Relaxed structures from a DFT study of Al on Si's site at the Si core of the basal 90° Shockley partial in SiC (P63mc)

They can include metastable forms and reference structures, such as a clean host or a free molecule. Learned potentials proposed many of the starting structures, and made any amorphous part.

The defect in the dipole's cell (AlC448Si447, charge +3), relaxed in r2SCAN:
896
Lattice="19.5527 -20.1928 -1.5565 17.7566 20.1928 1.5522 0 0 12.3107" pbc="T T T"
Si 8.972 -2.384 -0.184
C 8.888 -5.5 -0.064
C 17.57 -17.962 -0.022
Si 19.37 -17.341 -0.014
C 19.453 -15.449 -0.014
Si 15.948 -14.784 -0.017
Si 21.245 -14.827 -0.013
C 15.973 -12.898 -0.014
C 21.283 -12.924 -0.013
Si 14.214 -12.258 -0.016
Si 19.515 -12.289 -0.013
Si 24.853 -12.32 -0.019
C 14.207 -10.391 -0.014
C 19.52 -10.396 -0.011
C 24.864 -10.407 -0.012
Si 12.432 -9.777 -0.017
Si 17.744 -9.763 -0.011
Si 23.083 -9.768 -0.01
Si 28.433 -9.774 -0.016
C 12.412 -7.908 -0.02
C 17.72 -7.871 -0.008
C 23.073 -7.853 -0.004
C 28.439 -7.84 -0.01
Si 8.882 -7.346 -0.037
Si 14.171 -7.275 -0.011
Si 19.488 -7.246 -0.005
Si 24.855 -7.221 -0.004
Si 30.23 -7.215 -0.018
C 14.131 -5.4 -0.006
C 19.437 -5.353 0.001
C 24.827 -5.302 0.006
C 30.247 -5.288 -0.023
Si 10.643 -4.882 -0.018
Si 5.405 -4.81 -0.022
Si 15.874 -4.746 0
Si 21.198 -4.72 0.003
Si 26.616 -4.652 0.022
Si 32.069 -4.691 -0.016
C 10.652 -3.053 -0.006
C 5.484 -2.925 -0.019
C 15.778 -2.854 0.011
C 21.092 -2.818 0.009
C 32.132 -2.774 -0.023
Si 13.989 -2.252 0.01
Si 3.784 -2.238 0.009
Si 19.266 -2.205 0.01
Si 24.685 -2.169 0.037
Si 30.343 -2.119 -0.037
C 13.793 -0.364 0.035
C 19.072 -0.317 0.019
C 24.399 -0.265 0.034
C 35.985 -0.301 -0.013
Si 17.246 0.312 0.024
Si 22.531 0.368 0.025
C 26.567 -2.71 0.066
C 4.047 -0.347 0.069
Si 5.929 0.242 0.122
Si 11.994 0.23 0.076
Al 27.527 0.535 0.059
Si 9.406 0.205 1.204
C 8.069 -3.026 1.363
C 8.971 2.095 1.414
C 20.225 -17.981 1.528
C 22.118 -15.469 1.527
C 16.806 -15.428 1.521
Si 23.921 -14.857 1.521
Si 18.589 -14.805 1.523
C 13.33 -12.869 1.522
C 18.624 -12.911 1.525
C 23.953 -12.945 1.522
Si 16.862 -12.274 1.524
Si 22.179 -12.302 1.525
C 11.551 -10.4 1.522
C 16.861 -10.393 1.526
C 22.19 -10.4 1.528
C 27.539 -10.416 1.523
Si 9.774 -9.796 1.519
Si 15.088 -9.766 1.525
Si 20.408 -9.767 1.529
Si 25.76 -9.77 1.527
C 9.764 -7.937 1.509
C 15.064 -7.886 1.526
C 20.39 -7.865 1.534
C 25.759 -7.844 1.534
Si 11.529 -7.316 1.525
Si 16.824 -7.254 1.531
Si 22.164 -7.24 1.535
Si 27.545 -7.21 1.533
C 6.253 -5.454 1.514
C 11.508 -5.458 1.53
C 16.774 -5.368 1.538
C 22.118 -5.338 1.542
C 27.547 -5.281 1.543
Si 8.027 -4.873 1.456
Si 13.241 -4.782 1.533
Si 18.526 -4.729 1.541
Si 23.888 -4.702 1.543
Si 29.368 -4.665 1.528
C 2.878 -2.87 1.539
C 13.169 -2.892 1.547
C 18.42 -2.833 1.55
C 29.416 -2.748 1.526
Si 6.369 -2.357 1.526
Si 11.395 -2.308 1.529
Si 33.096 -2.173 1.519
C 1.331 -0.317 1.546
C 33.32 -0.275 1.493
Si 35.146 0.342 1.518
Si 29.888 0.445 1.513
C 3.349 2.192 1.548
C 30.077 2.316 1.538
Si 5.182 2.793 1.543
Si 10.756 2.756 1.518
Si 31.867 2.916 1.531
C 5.248 4.693 1.535
C 10.692 4.658 1.533
C 16.077 4.712 1.548
C 21.41 4.747 1.549
C 31.924 4.793 1.533
Si 7.058 5.301 1.509
Si 12.473 5.314 1.542
Si 17.842 5.357 1.548
Si 23.155 5.406 1.548
Si 28.438 5.479 1.533
C 7.078 7.224 1.527
C 12.447 7.225 1.542
C 17.804 7.25 1.545
C 23.127 7.278 1.543
C 28.43 7.333 1.535
Si 10.656 7.848 1.538
Si 16.015 7.871 1.545
Si 21.345 7.89 1.544
Si 26.656 7.93 1.539
C 10.659 9.769 1.541
C 16.008 9.766 1.544
C 21.331 9.764 1.542
C 26.645 9.783 1.534
Si 14.229 10.401 1.543
Si 19.558 10.398 1.543
Si 24.868 10.39 1.537
C 14.247 12.312 1.545
C 19.57 12.287 1.543
C 24.865 12.253 1.533
Si 16.037 12.93 1.545
Si 21.345 12.901 1.541
C 16.086 14.828 1.546
C 21.385 14.781 1.541
Si 17.885 15.45 1.547
Si 16.241 17.995 1.547
C 23.785 -2.794 1.552
Si 16.612 -2.217 1.552
Si 21.944 -2.195 1.551
Si 27.61 -2.127 1.595
C 11.158 -0.419 1.596
C 16.408 -0.33 1.572
C 21.725 -0.3 1.555
Si 3.146 0.301 1.565
Si 14.576 0.287 1.592
Si 19.903 0.329 1.555
Si 24.955 0.522 1.57
C 14.393 2.179 1.556
C 19.746 2.218 1.553
C 24.975 2.33 1.562
Si 16.161 2.823 1.554
Si 21.478 2.874 1.553
Si 26.722 2.987 1.564
C 26.677 4.838 1.557
C 17.988 17.348 1.552
C 6.742 -0.523 1.758
C 27.948 -0.255 1.754
C 8.275 -0.526 2.471
Si 8.805 -2.355 2.906
Si 8.881 -7.333 3.043
C 8.876 -5.476 3.019
C 30.74 -0.237 3.001
Si 32.533 0.377 3.039
Si 7.944 2.716 2.972
C 7.956 4.638 3.027
C 17.567 -17.962 3.057
Si 19.367 -17.34 3.064
C 19.451 -15.448 3.063
Si 15.96 -14.77 3.06
Si 21.243 -14.825 3.064
C 15.979 -12.89 3.063
C 21.282 -12.924 3.064
Si 14.216 -12.261 3.062
Si 19.514 -12.288 3.065
Si 24.855 -12.322 3.059
C 14.209 -10.394 3.064
C 19.52 -10.397 3.068
C 24.866 -10.408 3.065
Si 12.435 -9.783 3.061
Si 17.743 -9.764 3.067
Si 23.083 -9.769 3.068
Si 28.433 -9.774 3.064
C 12.419 -7.919 3.058
C 17.72 -7.872 3.07
C 23.073 -7.855 3.073
C 28.439 -7.841 3.072
Si 14.174 -7.276 3.064
Si 19.488 -7.246 3.073
Si 24.853 -7.223 3.073
Si 30.23 -7.216 3.072
C 14.134 -5.401 3.067
C 19.436 -5.353 3.079
C 24.823 -5.306 3.079
C 30.25 -5.288 3.078
Si 5.405 -4.816 3.064
Si 10.616 -4.826 3.05
Si 15.873 -4.744 3.076
Si 21.198 -4.72 3.082
Si 26.61 -4.66 3.073
Si 32.076 -4.697 3.069
C 5.49 -2.939 3.072
C 10.574 -2.933 3.059
C 15.774 -2.851 3.087
C 21.092 -2.818 3.091
C 32.152 -2.791 3.071
C 26.549 -2.723 3.073
Si 3.779 -2.248 3.079
Si 13.98 -2.245 3.091
Si 19.268 -2.205 3.09
Si 24.675 -2.174 3.074
Si 30.38 -2.123 3.059
C 3.965 -0.351 3.107
C 13.707 -0.364 3.147
C 19.078 -0.317 3.095
C 24.39 -0.273 3.088
C 35.98 -0.3 3.067
Si 5.763 0.239 3.146
Si 0.496 0.322 3.088
Si 17.258 0.313 3.1
Si 22.525 0.363 3.091
C 6.067 2.129 3.067
C 11.669 2.12 3.09
C 17.086 2.204 3.091
C 22.379 2.244 3.094
C 32.702 2.264 3.063
C 27.55 2.388 3.129
Si 2.487 2.828 3.09
Si 13.458 2.783 3.095
Si 18.834 2.845 3.09
Si 24.092 2.933 3.115
Si 34.489 2.878 3.067
Si 29.296 3.031 3.078
C 13.383 4.681 3.084
C 18.753 4.728 3.087
C 24.05 4.79 3.092
C 29.308 4.869 3.071
Si 9.761 5.274 3.067
Si 15.161 5.336 3.087
Si 20.506 5.378 3.087
Si 25.795 5.458 3.087
Si 31.083 5.458 3.072
C 9.76 7.204 3.076
C 15.126 7.239 3.084
C 20.471 7.26 3.083
C 25.777 7.314 3.08
Si 7.979 7.853 3.07
Si 13.335 7.858 3.083
Si 18.685 7.881 3.083
Si 23.999 7.909 3.081
Si 29.317 7.937 3.074
C 13.333 9.767 3.083
C 18.674 9.765 3.082
C 23.985 9.77 3.077
Si 11.553 10.413 3.081
Si 16.898 10.4 3.082
Si 22.211 10.394 3.08
C 11.564 12.342 3.083
C 16.916 12.299 3.083
C 22.216 12.271 3.079
Si 13.362 12.95 3.082
Si 18.697 12.919 3.083
Si 23.988 12.873 3.072
C 18.746 14.809 3.084
C 13.399 14.857 3.081
Si 20.534 15.428 3.083
Si 15.213 15.468 3.083
C 15.305 17.371 3.084
Si 18.902 17.979 3.091
Si 11.823 0.221 3.192
Si 27.837 0.581 3.407
Si 8.338 0.213 4.294
C 8.055 -3.004 4.497
Si 29.964 0.57 4.49
C 8.798 2.08 4.504
C 20.224 -17.979 4.602
Si 22.037 -17.361 4.608
C 22.118 -15.467 4.602
C 16.805 -15.429 4.6
Si 23.92 -14.855 4.596
Si 18.589 -14.806 4.603
C 13.327 -12.874 4.601
C 18.624 -12.912 4.604
C 23.953 -12.944 4.597
Si 16.862 -12.274 4.604
Si 22.179 -12.302 4.602
C 11.552 -10.401 4.599
C 16.861 -10.393 4.606
C 22.19 -10.4 4.606
C 27.539 -10.418 4.6
Si 9.775 -9.797 4.594
Si 15.087 -9.765 4.603
Si 20.409 -9.766 4.607
Si 25.76 -9.771 4.605
C 9.766 -7.939 4.582
C 15.063 -7.884 4.605
C 20.391 -7.863 4.611
C 25.758 -7.843 4.611
Si 11.528 -7.314 4.588
Si 16.824 -7.253 4.609
Si 22.166 -7.238 4.613
Si 27.542 -7.205 4.611
C 6.254 -5.46 4.596
C 11.507 -5.452 4.583
C 16.773 -5.368 4.615
C 22.123 -5.333 4.619
C 27.529 -5.264 4.619
Si 8.018 -4.864 4.556
Si 13.247 -4.793 4.607
Si 18.525 -4.73 4.619
Si 23.897 -4.698 4.622
Si 29.331 -4.627 4.604
C 2.881 -2.865 4.619
C 13.184 -2.914 4.619
C 18.417 -2.834 4.626
C 23.812 -2.78 4.632
C 29.316 -2.633 4.597
Si 11.414 -2.361 4.63
Si 6.372 -2.298 4.608
Si 16.612 -2.217 4.627
Si 21.954 -2.198 4.63
Si 33.109 -2.174 4.6
Si 27.382 -2.122 4.645
C 1.347 -0.318 4.636
C 16.418 -0.331 4.635
C 21.739 -0.304 4.634
C 33.325 -0.277 4.59
Si 14.6 0.289 4.647
Si 19.9 0.33 4.634
Si 35.147 0.343 4.606
Si 25.128 0.403 4.64
C 3.363 2.186 4.632
C 14.408 2.181 4.629
C 19.741 2.218 4.631
C 24.984 2.284 4.638
C 30.153 2.409 4.604
Si 10.687 2.683 4.602
Si 5.202 2.778 4.627
Si 16.168 2.826 4.629
Si 21.472 2.872 4.63
Si 26.683 3.012 4.63
Si 31.909 2.957 4.603
C 10.659 4.617 4.612
C 5.256 4.683 4.615
C 16.081 4.714 4.625
C 21.408 4.747 4.627
C 26.673 4.848 4.631
C 31.945 4.821 4.609
Si 7.065 5.287 4.588
Si 12.456 5.294 4.619
Si 17.844 5.359 4.625
Si 23.15 5.414 4.626
Si 28.437 5.476 4.614
C 7.081 7.216 4.605
C 12.439 7.214 4.62
C 17.805 7.251 4.623
C 23.125 7.282 4.621
C 28.431 7.331 4.615
Si 10.654 7.848 4.615
Si 16.016 7.871 4.622
Si 21.343 7.892 4.622
Si 26.656 7.928 4.617
C 10.659 9.769 4.619
C 16.008 9.766 4.621
C 21.331 9.765 4.619
C 26.645 9.78 4.611
Si 14.229 10.404 4.62
Si 19.557 10.398 4.621
Si 24.869 10.391 4.614
C 14.247 12.314 4.621
C 19.569 12.286 4.621
C 24.866 12.257 4.61
Si 16.037 12.931 4.621
Si 21.344 12.9 4.619
C 16.085 14.828 4.622
C 21.384 14.779 4.62
Si 17.885 15.452 4.624
C 17.988 17.351 4.629
Si 16.24 17.995 4.624
C 6.591 -0.403 4.688
C 26.868 -0.265 4.727
Si 3.174 0.296 4.664
C 11.028 -0.532 4.84
C 9.485 -0.553 5.514
Si 8.972 -2.384 5.971
C 17.574 -17.962 6.134
Si 19.372 -17.34 6.142
C 19.454 -15.449 6.141
Si 15.95 -14.783 6.138
Si 21.246 -14.826 6.142
C 15.973 -12.898 6.14
C 21.283 -12.924 6.142
Si 14.213 -12.259 6.139
Si 19.515 -12.288 6.142
Si 24.853 -12.321 6.136
C 14.207 -10.392 6.14
C 19.521 -10.397 6.145
C 24.864 -10.407 6.143
Si 12.432 -9.777 6.138
Si 17.744 -9.763 6.144
Si 23.082 -9.769 6.146
Si 28.434 -9.776 6.139
C 12.412 -7.908 6.135
C 17.72 -7.871 6.147
C 28.44 -7.843 6.145
Si 8.882 -7.346 6.118
Si 14.172 -7.275 6.144
Si 30.23 -7.216 6.138
C 8.888 -5.5 6.092
C 14.131 -5.4 6.15
C 30.249 -5.286 6.133
Si 10.643 -4.882 6.137
Si 5.405 -4.81 6.133
Si 32.072 -4.693 6.14
C 10.652 -3.053 6.149
C 5.484 -2.925 6.136
C 32.139 -2.777 6.133
Si 30.357 -2.118 6.121
C 35.989 -0.302 6.141
C 30.622 -0.212 6.078
Si 32.505 0.386 6.118
C 11.696 2.122 6.145
C 32.697 2.266 6.144
Si 7.954 2.719 6.091
Si 29.312 3.005 6.146
C 7.96 4.641 6.126
Si 9.761 5.278 6.146
Si 31.081 5.451 6.149
Si 7.979 7.852 6.147
C 23.072 -7.855 6.151
Si 19.488 -7.246 6.151
Si 24.853 -7.224 6.152
C 19.436 -5.353 6.156
C 24.824 -5.305 6.161
Si 15.874 -4.746 6.155
Si 21.197 -4.72 6.159
Si 26.613 -4.662 6.177
C 15.779 -2.854 6.166
C 21.089 -2.818 6.165
C 26.556 -2.721 6.218
Si 13.989 -2.251 6.165
Si 3.783 -2.238 6.164
Si 19.264 -2.205 6.165
Si 24.671 -2.173 6.193
C 13.794 -0.364 6.19
C 4.047 -0.347 6.224
C 19.068 -0.316 6.172
C 24.368 -0.268 6.19
Si 11.994 0.23 6.231
Si 0.491 0.323 6.162
Si 17.244 0.312 6.178
Si 22.509 0.367 6.181
Si 27.517 0.573 6.215
C 6.098 2.138 6.183
C 17.081 2.204 6.171
C 22.375 2.246 6.171
C 27.544 2.372 6.169
Si 13.471 2.795 6.158
Si 18.831 2.845 6.17
Si 24.086 2.936 6.151
Si 34.49 2.877 6.15
C 13.389 4.687 6.159
C 18.752 4.728 6.165
C 24.048 4.791 6.163
C 29.303 4.849 6.153
Si 15.164 5.339 6.161
Si 20.504 5.377 6.165
Si 25.793 5.456 6.166
C 9.761 7.207 6.153
C 15.128 7.24 6.16
C 20.47 7.26 6.161
C 25.776 7.312 6.159
Si 13.336 7.857 6.157
Si 18.685 7.881 6.162
Si 23.998 7.909 6.159
Si 29.317 7.938 6.153
C 13.334 9.765 6.158
C 18.674 9.765 6.16
C 23.985 9.77 6.154
Si 11.555 10.409 6.158
Si 16.898 10.4 6.16
Si 22.211 10.393 6.158
C 11.57 12.333 6.161
C 16.915 12.299 6.16
C 22.216 12.27 6.157
Si 13.365 12.947 6.161
Si 18.697 12.92 6.16
Si 23.989 12.87 6.151
C 18.746 14.81 6.161
C 13.405 14.853 6.163
Si 20.534 15.431 6.161
Si 15.217 15.467 6.162
C 15.313 17.369 6.164
Si 18.904 17.98 6.171
Si 5.929 0.242 6.277
Si 9.406 0.205 7.359
C 8.069 -3.026 7.518
Si 8.027 -4.873 7.612
C 33.337 -0.277 7.65
Si 29.94 0.451 7.65
C 8.971 2.095 7.569
C 20.225 -17.981 7.684
C 22.118 -15.469 7.683
C 16.806 -15.428 7.675
Si 23.921 -14.857 7.677
Si 18.589 -14.805 7.678
C 13.33 -12.869 7.677
C 18.624 -12.911 7.68
C 23.953 -12.945 7.677
Si 16.862 -12.274 7.679
Si 22.179 -12.303 7.681
C 11.551 -10.4 7.676
C 16.861 -10.393 7.681
C 22.19 -10.401 7.684
C 27.54 -10.417 7.678
Si 9.774 -9.796 7.675
Si 15.088 -9.766 7.68
Si 20.408 -9.767 7.685
Si 25.76 -9.771 7.682
C 9.764 -7.937 7.664
C 15.064 -7.886 7.681
C 20.389 -7.865 7.689
C 25.759 -7.845 7.689
Si 11.529 -7.316 7.68
Si 16.824 -7.254 7.687
Si 22.163 -7.241 7.691
Si 27.547 -7.213 7.688
C 6.253 -5.454 7.67
C 11.508 -5.458 7.686
C 16.774 -5.368 7.693
C 22.116 -5.339 7.697
C 27.549 -5.287 7.695
Si 13.241 -4.782 7.688
Si 18.526 -4.729 7.697
Si 23.886 -4.705 7.699
Si 29.368 -4.665 7.684
C 2.879 -2.87 7.695
C 13.169 -2.892 7.702
C 18.42 -2.833 7.706
C 23.779 -2.796 7.708
C 29.414 -2.741 7.679
Si 6.368 -2.357 7.681
Si 11.395 -2.308 7.685
Si 16.612 -2.217 7.708
Si 21.939 -2.195 7.707
Si 33.104 -2.175 7.675
Si 27.603 -2.139 7.722
C 1.331 -0.317 7.702
C 16.407 -0.33 7.728
C 21.712 -0.3 7.712
Si 3.146 0.301 7.72
Si 14.576 0.287 7.747
Si 19.895 0.329 7.711
Si 35.155 0.341 7.674
Si 24.905 0.53 7.719
C 3.349 2.192 7.704
C 14.393 2.179 7.712
C 19.742 2.218 7.709
C 24.964 2.334 7.713
C 30.081 2.316 7.691
Si 5.182 2.793 7.699
Si 10.756 2.756 7.673
Si 16.161 2.823 7.709
Si 21.474 2.875 7.71
Si 31.877 2.918 7.686
Si 26.705 2.986 7.74
C 5.248 4.693 7.69
C 10.692 4.658 7.688
C 16.077 4.712 7.703
C 21.408 4.748 7.705
C 26.677 4.831 7.703
C 31.924 4.793 7.688
Si 7.058 5.301 7.664
Si 12.473 5.314 7.698
Si 17.842 5.357 7.704
Si 23.151 5.408 7.705
Si 28.436 5.478 7.692
C 7.078 7.224 7.683
C 12.447 7.225 7.698
C 17.804 7.25 7.701
C 23.126 7.279 7.699
C 28.428 7.332 7.69
Si 10.657 7.847 7.694
Si 16.015 7.871 7.7
Si 21.344 7.891 7.7
Si 26.656 7.932 7.694
C 10.659 9.768 7.697
C 16.008 9.765 7.699
C 21.331 9.764 7.697
C 26.645 9.784 7.688
Si 14.229 10.401 7.699
Si 19.558 10.398 7.698
Si 24.867 10.39 7.693
C 14.247 12.311 7.7
C 19.57 12.287 7.698
C 24.865 12.253 7.689
Si 16.038 12.93 7.7
Si 21.345 12.901 7.696
C 16.086 14.827 7.701
C 21.385 14.781 7.697
Si 17.886 15.45 7.702
C 17.99 17.348 7.707
Si 16.244 17.995 7.702
C 11.159 -0.419 7.752
C 27.945 -0.224 7.774
C 6.742 -0.523 7.913
C 8.275 -0.526 8.627
Si 8.805 -2.355 9.061
C 30.753 -0.244 9.143
Si 7.944 2.716 9.127
C 17.564 -17.962 9.213
Si 19.366 -17.34 9.22
C 19.45 -15.448 9.219
Si 15.959 -14.771 9.215
Si 21.243 -14.826 9.22
C 15.98 -12.89 9.218
C 21.281 -12.924 9.22
Si 14.217 -12.26 9.218
Si 19.513 -12.289 9.22
Si 24.855 -12.323 9.214
C 14.209 -10.393 9.218
C 19.52 -10.397 9.223
C 24.866 -10.408 9.221
Si 12.435 -9.783 9.216
Si 17.743 -9.764 9.222
Si 23.083 -9.769 9.223
Si 28.433 -9.774 9.219
C 12.419 -7.919 9.213
C 17.72 -7.872 9.225
C 23.073 -7.855 9.228
C 28.439 -7.841 9.228
Si 8.881 -7.333 9.199
Si 14.174 -7.276 9.219
Si 19.488 -7.246 9.228
Si 24.853 -7.224 9.229
Si 30.23 -7.216 9.227
C 8.877 -5.476 9.175
C 14.134 -5.401 9.223
C 19.436 -5.353 9.235
C 24.823 -5.307 9.233
C 30.251 -5.288 9.231
Si 5.405 -4.816 9.219
Si 10.616 -4.826 9.206
Si 15.873 -4.744 9.232
Si 21.198 -4.72 9.238
Si 26.611 -4.663 9.221
Si 32.077 -4.699 9.224
C 5.49 -2.939 9.228
C 10.574 -2.933 9.214
C 15.774 -2.851 9.243
C 21.092 -2.818 9.248
C 32.155 -2.794 9.224
C 26.554 -2.733 9.207
Si 3.779 -2.248 9.234
Si 13.98 -2.245 9.247
Si 19.267 -2.205 9.247
Si 24.676 -2.172 9.225
Si 30.384 -2.128 9.214
C 24.371 -0.272 9.235
C 35.981 -0.3 9.226
Si 0.496 0.322 9.245
Si 22.516 0.364 9.246
Si 32.543 0.375 9.189
C 6.067 2.129 9.222
C 11.669 2.12 9.245
C 17.086 2.204 9.247
C 22.376 2.245 9.249
C 32.703 2.262 9.218
Si 2.487 2.828 9.246
Si 18.834 2.845 9.246
Si 34.49 2.878 9.223
Si 29.294 3.031 9.235
C 7.956 4.638 9.182
C 13.384 4.681 9.24
C 18.753 4.728 9.243
C 24.049 4.79 9.247
C 29.307 4.869 9.224
Si 9.761 5.274 9.222
Si 15.161 5.336 9.242
Si 20.506 5.378 9.243
Si 25.794 5.457 9.242
Si 31.082 5.458 9.228
C 9.76 7.204 9.231
C 15.127 7.238 9.24
C 20.471 7.26 9.239
C 25.776 7.314 9.231
Si 7.979 7.852 9.225
Si 13.335 7.858 9.238
Si 18.685 7.881 9.239
Si 23.999 7.909 9.236
Si 29.317 7.937 9.23
C 13.333 9.767 9.238
C 18.674 9.765 9.237
C 23.985 9.77 9.233
Si 11.553 10.412 9.236
Si 16.898 10.4 9.238
Si 22.211 10.394 9.235
C 11.565 12.342 9.238
C 16.916 12.299 9.238
C 22.216 12.271 9.234
Si 13.363 12.949 9.237
Si 18.697 12.919 9.238
Si 23.988 12.873 9.227
C 18.746 14.809 9.24
C 13.401 14.855 9.237
Si 20.534 15.428 9.238
Si 15.215 15.467 9.239
C 15.31 17.369 9.239
Si 18.902 17.979 9.247
C 3.965 -0.351 9.263
C 13.707 -0.364 9.302
C 19.077 -0.316 9.253
Si 5.763 0.239 9.301
Si 11.823 0.221 9.347
Si 17.257 0.313 9.257
C 27.546 2.39 9.275
Si 13.458 2.783 9.25
Si 24.089 2.934 9.277
Si 27.841 0.581 9.521
Si 8.338 0.213 10.449
Si 29.953 0.569 10.608
Si 9.775 -9.798 10.749
C 9.765 -7.939 10.737
Si 11.528 -7.314 10.744
C 11.507 -5.452 10.738
Si 8.018 -4.864 10.711
C 8.055 -3.004 10.652
C 29.315 -2.639 10.746
C 33.315 -0.276 10.75
C 8.798 2.08 10.659
Si 7.065 5.287 10.744
C 20.223 -17.979 10.758
Si 22.036 -17.362 10.763
C 22.117 -15.467 10.757
C 16.804 -15.43 10.755
Si 23.92 -14.855 10.752
Si 18.588 -14.807 10.758
C 13.331 -12.87 10.756
C 18.623 -12.912 10.759
C 23.953 -12.944 10.753
Si 16.862 -12.274 10.759
Si 22.179 -12.302 10.758
C 11.552 -10.4 10.755
C 16.861 -10.393 10.761
C 22.19 -10.4 10.762
C 27.539 -10.418 10.755
Si 15.087 -9.765 10.758
Si 20.409 -9.766 10.762
Si 25.76 -9.77 10.76
C 15.063 -7.884 10.76
C 20.392 -7.863 10.767
C 25.758 -7.843 10.766
Si 16.824 -7.253 10.764
Si 22.167 -7.237 10.768
Si 27.541 -7.203 10.766
C 6.254 -5.46 10.751
C 16.773 -5.368 10.77
C 22.125 -5.332 10.775
C 27.528 -5.262 10.773
Si 13.247 -4.793 10.762
Si 18.525 -4.73 10.774
Si 23.9 -4.695 10.777
Si 29.33 -4.626 10.758
C 2.881 -2.865 10.775
C 13.184 -2.914 10.774
C 18.418 -2.834 10.783
C 23.819 -2.778 10.787
Si 11.414 -2.361 10.785
Si 6.372 -2.298 10.764
Si 16.612 -2.217 10.783
Si 21.959 -2.197 10.786
Si 33.105 -2.175 10.757
Si 27.377 -2.113 10.783
C 6.591 -0.403 10.843
C 1.346 -0.318 10.793
C 16.419 -0.331 10.791
C 21.744 -0.304 10.793
C 26.864 -0.3 10.769
Si 3.174 0.296 10.82
Si 14.6 0.289 10.803
Si 19.903 0.33 10.792
Si 35.142 0.343 10.764
Si 25.157 0.393 10.775
C 3.363 2.186 10.788
C 14.408 2.181 10.785
C 19.743 2.218 10.787
C 24.99 2.28 10.787
C 30.147 2.407 10.754
Si 10.687 2.683 10.757
Si 5.202 2.778 10.782
Si 16.168 2.826 10.785
Si 21.475 2.872 10.788
Si 26.692 3.012 10.803
Si 31.902 2.956 10.758
C 10.659 4.617 10.768
C 5.256 4.683 10.771
C 16.081 4.714 10.78
C 21.41 4.747 10.783
C 31.945 4.821 10.764
C 26.672 4.856 10.778
Si 12.456 5.294 10.775
Si 17.844 5.359 10.781
Si 23.153 5.413 10.783
Si 28.438 5.477 10.772
C 7.081 7.216 10.76
C 12.439 7.214 10.775
C 17.805 7.251 10.778
C 23.126 7.282 10.777
C 28.432 7.333 10.769
Si 10.654 7.848 10.771
Si 16.016 7.871 10.777
Si 21.344 7.892 10.777
Si 26.656 7.927 10.772
C 10.659 9.769 10.774
C 16.008 9.766 10.776
C 21.331 9.765 10.775
C 26.644 9.78 10.766
Si 14.23 10.404 10.776
Si 19.557 10.398 10.776
Si 24.869 10.391 10.77
C 14.247 12.314 10.777
C 19.569 12.286 10.776
C 24.866 12.257 10.765
Si 16.037 12.931 10.777
Si 21.344 12.9 10.774
C 16.086 14.828 10.778
C 21.384 14.779 10.775
Si 17.885 15.452 10.779
C 17.989 17.351 10.785
Si 16.24 17.995 10.781
C 11.028 -0.532 10.995
C 9.484 -0.553 11.67
C 30.568 -0.208 12.228
Si 7.954 2.719 12.247
Si 0.488 0.323 12.318
Si 32.479 0.39 12.273
C 6.098 2.138 12.339
C 11.696 2.122 12.301
C 17.083 2.204 12.327
C 22.381 2.245 12.327
C 32.689 2.267 12.299
C 27.551 2.434 12.324
Si 13.471 2.795 12.314
Si 18.833 2.844 12.326
Si 24.098 2.928 12.306
Si 34.484 2.876 12.305
Si 29.292 3.008 12.302
C 7.96 4.641 12.282
C 13.389 4.687 12.315
C 18.752 4.728 12.321
C 24.052 4.786 12.319
C 29.314 4.859 12.308
Si 9.761 5.278 12.302
Si 15.164 5.339 12.317
Si 20.506 5.377 12.321
Si 25.798 5.454 12.322
Si 31.082 5.455 12.305
C 9.761 7.207 12.308
C 15.128 7.24 12.316
C 20.471 7.26 12.317
C 25.777 7.312 12.314
Si 7.979 7.853 12.302
Si 13.336 7.858 12.313
Si 18.685 7.88 12.317
Si 24 7.909 12.315
Si 29.318 7.938 12.308
C 13.334 9.765 12.313
C 18.674 9.765 12.316
C 23.985 9.77 12.31
Si 11.555 10.409 12.313
Si 16.898 10.4 12.316
Si 22.211 10.393 12.313
C 11.569 12.333 12.316
C 16.915 12.299 12.316
C 22.216 12.27 12.312
Si 13.365 12.947 12.317
Si 18.697 12.92 12.315
Si 23.989 12.87 12.306
C 18.746 14.81 12.317
C 13.404 14.853 12.319
Si 20.534 15.431 12.317
Si 15.216 15.467 12.318
C 15.311 17.37 12.319
Si 18.904 17.98 12.327
